Relaxed structures: Pnma PtSi(100) on P4/mmm TiAlN2(001) [rock salt (100)]

4 cells of PtSi(100) on 10 of TiAlN2(001), with [001] along [100]; the film is strained by +1.3% and −1.4% in the plane and +0.1% along its normal. The learned potential PET-MAD placed the film on the substrate, for up to three pairs of terminations. DFT then relaxed up to 6 Å on each side of the interface, with the rest of the substrate held and the rest of the film rigid, and the same atoms of each slab alone.

The interface (30 Al, 60 N, 40 Pt, 40 Si and 30 Ti atoms), relaxed in r2SCAN+rVV10:
200
Lattice="5.8468 0 0 0 14.6169 0 0 0 40.32" pbc="T T F"
Al 0 0.003 7.544
Al 2.923 0.003 7.544
N 1.457 1.462 7.457
N 4.38 1.462 7.457
Al 0 2.926 7.544
Al 2.923 2.926 7.544
N 1.457 4.385 7.457
N 4.38 4.385 7.457
Al 0 5.849 7.544
Al 2.923 5.849 7.544
N 1.457 7.309 7.457
N 4.38 7.309 7.457
Al 0 8.773 7.544
Al 2.923 8.773 7.544
N 1.457 10.232 7.457
N 4.38 10.232 7.457
Al 0 11.696 7.544
Al 2.923 11.696 7.544
N 1.457 13.156 7.457
N 4.38 13.156 7.457
N 2.923 0 9.622
N 5.846 0 9.622
Ti 1.461 1.462 9.616
Ti 4.385 1.462 9.616
N 2.923 2.923 9.622
N 5.846 2.923 9.622
Ti 1.461 4.385 9.616
Ti 4.385 4.385 9.616
N 2.923 5.846 9.622
N 5.846 5.846 9.622
Ti 1.461 7.308 9.616
Ti 4.385 7.308 9.616
N 2.923 8.77 9.622
N 5.846 8.77 9.622
Ti 1.461 10.232 9.616
Ti 4.385 10.232 9.616
N 2.923 11.693 9.622
N 5.846 11.693 9.622
Ti 1.461 13.155 9.616
Ti 4.385 13.155 9.616
Al 0 0 11.7
Al 2.923 0 11.7
N 1.462 1.462 11.7
N 4.385 1.462 11.7
Al 0 2.923 11.7
Al 2.923 2.923 11.7
N 1.462 4.385 11.7
N 4.385 4.385 11.7
Al 0 5.847 11.7
Al 2.923 5.847 11.7
N 1.462 7.308 11.7
N 4.385 7.308 11.7
Al 0 8.77 11.7
Al 2.923 8.77 11.7
N 1.462 10.232 11.7
N 4.385 10.232 11.7
Al 0 11.694 11.7
Al 2.923 11.694 11.7
N 1.462 13.155 11.7
N 4.385 13.155 11.7
Ti 1.46 1.46 13.799
Ti 4.38 1.462 13.801
N 2.92 2.924 13.757
N 5.843 2.924 13.759
Ti 1.46 4.387 13.799
Ti 4.38 4.385 13.801
N 0 5.852 13.77
N 2.922 5.855 13.781
Ti 1.459 7.325 13.816
Ti 4.393 7.319 13.819
N 0.004 8.774 13.762
N 2.927 8.778 13.789
Ti 1.453 10.232 13.818
Ti 4.405 10.232 13.82
N 0.004 11.69 13.762
N 2.927 11.686 13.789
Ti 1.459 13.139 13.816
Ti 4.393 13.145 13.819
N 0 14.612 13.77
N 2.922 14.609 13.78
N 1.451 1.459 15.84
N 1.451 4.389 15.841
Al 0.001 0.011 15.914
Al 2.917 0.033 15.911
N 4.379 1.465 15.854
Al 2.909 2.924 15.941
Al 5.827 2.924 15.922
N 4.38 4.383 15.854
Al 0.001 5.837 15.914
Al 2.918 5.815 15.911
N 1.452 7.34 15.891
N 4.404 7.325 15.879
Al 2.918 8.774 15.93
N 1.444 10.232 15.914
N 4.426 10.232 15.909
Al 2.917 11.69 15.929
N 1.452 13.125 15.89
N 4.404 13.139 15.879
Al 0.02 8.784 16.007
Al 0.02 11.68 16.007
N 2.903 0.035 17.835
N 5.835 2.924 17.835
N 2.905 5.812 17.835
N 0.022 5.871 17.822
N 2.956 8.748 17.845
N 2.956 11.717 17.845
N 0.021 14.594 17.822
N 2.856 2.924 17.856
N 0.015 8.783 18.043
N 0.016 11.681 18.042
Ti 1.406 1.458 18.145
Ti 1.408 4.39 18.146
Ti 4.358 7.197 18.069
Ti 1.54 7.298 18.128
Ti 4.312 10.233 18.115
Ti 1.539 13.167 18.127
Ti 4.357 13.268 18.067
Ti 4.337 1.501 18.201
Ti 4.339 4.345 18.197
Ti 1.623 10.233 18.361
Si 5.658 8.506 19.903
Si 5.657 11.971 19.903
Si 5.613 1.086 20.233
Si 5.612 4.778 20.23
Pt 4.329 6.693 20.813
Pt 4.321 10.239 20.82
Pt 4.328 13.788 20.813
Pt 2.007 1.109 20.917
Pt 4.28 2.932 20.912
Pt 2.006 4.757 20.917
Pt 1.961 8.419 20.863
Pt 1.961 12.064 20.863
Si 0.78 2.932 21.847
Si 0.774 6.598 21.817
Si 0.775 10.241 21.83
Si 0.773 13.884 21.817
Si 3.718 1.083 22.626
Si 3.717 4.78 22.625
Si 3.686 8.415 22.613
Si 3.686 12.065 22.612
Pt 4.997 10.239 23.635
Pt 1.444 1.093 23.748
Pt 5.025 2.931 23.695
Pt 1.444 4.771 23.747
Pt 5.017 6.606 23.651
Pt 1.426 8.421 23.71
Pt 1.426 12.06 23.71
Pt 5.017 13.872 23.652
Si 2.73 2.934 24.631
Si 2.728 6.604 24.633
Si 2.716 10.242 24.638
Si 2.728 13.88 24.633
Si 5.619 1.105 25.478
Si 5.619 4.759 25.478
Si 5.619 8.413 25.478
Si 5.619 12.068 25.478
Pt 4.309 2.944 26.435
Pt 4.309 6.598 26.435
Pt 4.309 10.252 26.435
Pt 4.309 13.906 26.435
Pt 2.068 1.113 26.497
Pt 2.068 4.767 26.497
Pt 2.068 8.422 26.497
Pt 2.068 12.076 26.497
Si 0.758 2.947 27.45
Si 0.758 6.602 27.45
Si 0.758 10.256 27.45
Si 0.758 13.91 27.45
Si 3.634 1.12 28.335
Si 3.634 4.774 28.335
Si 3.634 8.428 28.335
Si 3.634 12.082 28.335
Pt 4.948 2.95 29.199
Pt 4.948 6.604 29.199
Pt 4.948 10.258 29.199
Pt 4.948 13.912 29.199
Pt 1.344 1.125 29.287
Pt 1.344 4.779 29.287
Pt 1.344 8.433 29.287
Pt 1.344 12.088 29.287
Si 2.672 2.95 30.327
Si 2.672 6.605 30.327
Si 2.672 10.259 30.327
Si 2.672 13.913 30.327
Si 5.643 1.116 31.189
Si 5.643 4.77 31.189
Si 5.643 8.424 31.189
Si 5.643 12.078 31.189
Pt 4.408 2.943 32.015
Pt 4.408 6.597 32.015
Pt 4.408 10.251 32.015
Pt 4.408 13.905 32.015
Pt 2.061 1.116 32.125
Pt 2.061 4.77 32.125
Pt 2.061 8.424 32.125
Pt 2.061 12.079 32.125
Si 0.792 2.944 32.922
Si 0.792 6.598 32.922
Si 0.792 10.252 32.922
Si 0.792 13.907 32.922

The strained slab of Pnma PtSi(100) alone (40 Pt and 40 Si atoms), relaxed in r2SCAN+rVV10:
80
Lattice="5.8468 0 0 0 14.6169 0 0 0 25.92" pbc="T T F"
Si 5.579 1.069 6.436
Si 5.579 4.723 6.436
Si 5.579 8.377 6.437
Si 5.579 12.031 6.437
Pt 4.295 2.891 7.263
Pt 4.295 6.545 7.264
Pt 4.295 10.199 7.264
Pt 4.295 13.854 7.264
Pt 1.937 1.071 7.441
Pt 1.937 4.725 7.441
Pt 1.937 8.379 7.441
Pt 1.937 12.034 7.441
Si 0.7 2.902 8.219
Si 0.7 6.556 8.219
Si 0.7 10.21 8.219
Si 0.7 13.864 8.219
Si 3.733 1.122 9.077
Si 3.733 4.776 9.077
Si 3.733 8.431 9.077
Si 3.733 12.085 9.077
Pt 5.074 2.971 10.133
Pt 5.074 6.625 10.133
Pt 5.074 10.28 10.133
Pt 5.074 13.934 10.133
Pt 1.465 1.157 10.247
Pt 1.465 4.811 10.247
Pt 1.465 8.465 10.247
Pt 1.466 12.119 10.247
Si 2.775 2.973 11.086
Si 2.775 6.627 11.086
Si 2.775 10.281 11.086
Si 2.775 13.935 11.086
Si 5.638 1.109 11.971
Si 5.638 4.764 11.971
Si 5.638 8.418 11.971
Si 5.638 12.072 11.971
Pt 4.328 2.948 12.928
Pt 4.328 6.603 12.928
Pt 4.328 10.257 12.928
Pt 4.328 13.911 12.928
Pt 2.087 1.118 12.99
Pt 2.087 4.772 12.99
Pt 2.087 8.426 12.99
Pt 2.087 12.08 12.99
Si 0.777 2.952 13.943
Si 0.777 6.606 13.943
Si 0.777 10.26 13.943
Si 0.777 13.915 13.943
Si 3.653 1.124 14.828
Si 3.653 4.778 14.828
Si 3.653 8.433 14.828
Si 3.653 12.087 14.828
Pt 4.967 2.954 15.693
Pt 4.967 6.608 15.693
Pt 4.967 10.263 15.693
Pt 4.967 13.917 15.693
Pt 1.363 1.13 15.781
Pt 1.363 4.784 15.781
Pt 1.363 8.438 15.781
Pt 1.363 12.092 15.781
Si 2.691 2.955 16.82
Si 2.691 6.609 16.82
Si 2.691 10.263 16.82
Si 2.691 13.918 16.82
Si 5.662 1.12 17.682
Si 5.662 4.774 17.682
Si 5.662 8.429 17.682
Si 5.662 12.083 17.682
Pt 4.427 2.947 18.509
Pt 4.427 6.601 18.509
Pt 4.427 10.256 18.509
Pt 4.427 13.91 18.509
Pt 2.08 1.121 18.618
Pt 2.08 4.775 18.618
Pt 2.08 8.429 18.618
Pt 2.08 12.083 18.618
Si 0.811 2.949 19.416
Si 0.811 6.603 19.416
Si 0.811 10.257 19.416
Si 0.811 13.911 19.416

The interface (30 Al, 60 N, 40 Pt, 40 Si and 30 Ti atoms), relaxed in r2SCAN+rVV10:
200
Lattice="5.8468 0 0 0 14.6169 0 0 0 38.4" pbc="T T F"
N 2.918 0 6.521
N 5.842 0 6.521
N 2.918 2.923 6.521
N 5.842 2.923 6.521
N 2.918 5.846 6.521
N 5.842 5.846 6.521
N 2.918 8.77 6.521
N 5.842 8.77 6.521
N 2.918 11.693 6.521
N 5.842 11.693 6.521
Ti 1.457 1.46 6.571
Ti 4.38 1.46 6.571
Ti 1.457 4.384 6.571
Ti 4.38 4.384 6.571
Ti 1.457 7.307 6.571
Ti 4.38 7.307 6.571
Ti 1.457 10.23 6.571
Ti 4.38 10.23 6.571
Ti 1.457 13.154 6.571
Ti 4.38 13.154 6.571
Al 0 0 8.578
Al 2.924 0 8.578
N 1.461 1.462 8.578
N 4.384 1.462 8.578
Al 0 2.923 8.578
Al 2.924 2.923 8.578
N 1.461 4.385 8.578
N 4.384 4.385 8.578
Al 0 5.847 8.578
Al 2.924 5.847 8.578
N 1.461 7.308 8.578
N 4.384 7.308 8.578
Al 0 8.77 8.578
Al 2.924 8.77 8.578
N 1.461 10.232 8.578
N 4.384 10.232 8.578
Al 0 11.694 8.578
Al 2.924 11.694 8.578
N 1.461 13.155 8.578
N 4.384 13.155 8.578
N 0 0 10.657
N 2.923 0 10.657
Ti 1.462 1.462 10.657
Ti 4.385 1.462 10.657
N 0 2.923 10.657
N 2.923 2.923 10.657
Ti 1.462 4.385 10.657
Ti 4.385 4.385 10.657
N 0 5.847 10.657
N 2.923 5.847 10.657
Ti 1.462 7.308 10.657
Ti 4.385 7.308 10.657
N 0 8.77 10.657
N 2.923 8.77 10.657
Ti 1.462 10.232 10.657
Ti 4.385 10.232 10.657
N 0 11.694 10.657
N 2.923 11.694 10.657
Ti 1.462 13.155 10.657
Ti 4.385 13.155 10.657
N 1.476 1.466 12.722
N 4.376 1.468 12.729
N 1.472 4.393 12.741
N 1.456 10.217 12.74
N 1.488 13.158 12.73
N 4.393 13.156 12.734
Al 0.004 14.588 12.743
Al 2.924 2.93 12.789
Al 5.839 2.933 12.754
N 4.372 4.394 12.767
Al 2.921 5.865 12.796
Al 5.845 5.867 12.77
N 1.474 7.306 12.755
N 4.354 7.31 12.778
Al 2.907 8.799 12.829
Al 5.829 8.796 12.788
N 4.368 10.223 12.761
Al 2.933 11.671 12.792
Al 5.844 11.658 12.783
Al 2.945 14.598 12.781
N 5.802 8.772 14.741
N 0.01 11.667 14.744
N 0.026 14.601 14.699
Ti 1.413 1.458 14.822
N 2.915 2.922 14.815
N 5.845 2.934 14.769
N 5.828 5.863 14.751
N 2.93 11.684 14.752
Ti 4.431 1.459 14.9
Ti 1.402 4.412 14.902
Ti 4.423 4.39 14.906
N 2.938 5.857 14.904
Ti 4.418 7.348 14.929
N 2.898 8.798 14.892
Ti 1.48 13.114 14.907
N 2.945 14.614 14.871
Ti 1.407 7.287 14.951
Ti 1.383 10.214 15.044
Ti 4.472 13.148 14.956
Ti 4.343 10.278 15.116
N 1.388 1.472 16.868
N 4.429 1.527 16.852
N 1.483 4.302 16.901
Al 3.045 5.838 16.919
N 4.763 13.116 16.902
N 1.611 13.159 16.906
Al 2.826 0.212 16.977
Al 2.823 2.849 16.968
N 1.542 7.145 16.966
N 1.051 9.953 16.953
N 4.238 4.257 17.126
Al 0.049 2.938 17.205
N 4.247 7.527 17.203
Al 2.748 8.909 17.221
N 3.925 10.49 17.202
Al 5.815 0.088 17.404
Al 3.174 12.282 17.438
Al 0.329 11.753 17.518
Al 0.219 8.324 17.608
Al 0.899 5.591 18.181
Si 4.033 3.906 18.949
Si 4.008 7.318 19.017
Si 4.027 10.658 19.023
Si 3.725 14.61 19.229
Pt 2.68 2.09 19.819
Pt 0.314 3.689 19.919
Pt 2.686 5.582 19.901
Pt 2.655 9.01 19.902
Pt 2.734 12.527 19.93
Pt 0.243 0.035 19.976
Pt 0.305 7.345 19.999
Pt 0.31 11.004 19.978
Si 4.872 1.864 20.824
Si 4.932 12.802 20.9
Si 4.961 5.478 20.983
Si 4.935 9.166 20.975
Si 2.019 14.615 21.626
Si 2.003 3.621 21.723
Si 1.995 7.303 21.791
Si 2.001 10.947 21.763
Pt 3.32 1.791 22.713
Pt 3.291 5.45 22.719
Pt 3.299 9.124 22.748
Pt 3.311 12.798 22.748
Pt 5.563 3.621 22.765
Pt 5.56 7.285 22.794
Pt 5.569 10.956 22.8
Pt 5.589 14.596 22.805
Si 1.042 1.807 23.692
Si 1 5.445 23.734
Si 0.999 9.127 23.744
Si 1.036 12.789 23.704
Si 3.925 3.647 24.558
Si 3.925 7.301 24.558
Si 3.925 10.955 24.558
Si 3.925 14.609 24.558
Pt 2.614 1.831 25.515
Pt 2.614 5.486 25.515
Pt 2.614 9.14 25.515
Pt 2.614 12.794 25.515
Pt 0.373 0.001 25.577
Pt 0.373 3.655 25.577
Pt 0.373 7.309 25.577
Pt 0.373 10.963 25.577
Si 4.91 1.835 26.53
Si 4.91 5.489 26.53
Si 4.91 9.143 26.53
Si 4.91 12.798 26.53
Si 1.94 0.007 27.415
Si 1.94 3.661 27.415
Si 1.94 7.316 27.415
Si 1.94 10.97 27.415
Pt 3.253 1.837 28.279
Pt 3.253 5.491 28.279
Pt 3.253 9.146 28.279
Pt 3.253 12.8 28.279
Pt 5.496 0.012 28.367
Pt 5.496 3.667 28.367
Pt 5.496 7.321 28.367
Pt 5.496 10.975 28.367
Si 0.978 1.838 29.407
Si 0.978 5.492 29.407
Si 0.978 9.146 29.407
Si 0.978 12.801 29.407
Si 3.948 0.003 30.269
Si 3.948 3.657 30.269
Si 3.948 7.311 30.269
Si 3.948 10.966 30.269
Pt 2.713 1.83 31.095
Pt 2.713 5.484 31.095
Pt 2.713 9.139 31.095
Pt 2.713 12.793 31.095
Pt 0.366 0.003 31.205
Pt 0.366 3.658 31.205
Pt 0.366 7.312 31.205
Pt 0.366 10.966 31.205
Si 4.945 1.831 32.002
Si 4.945 5.486 32.002
Si 4.945 9.14 32.002
Si 4.945 12.794 32.002
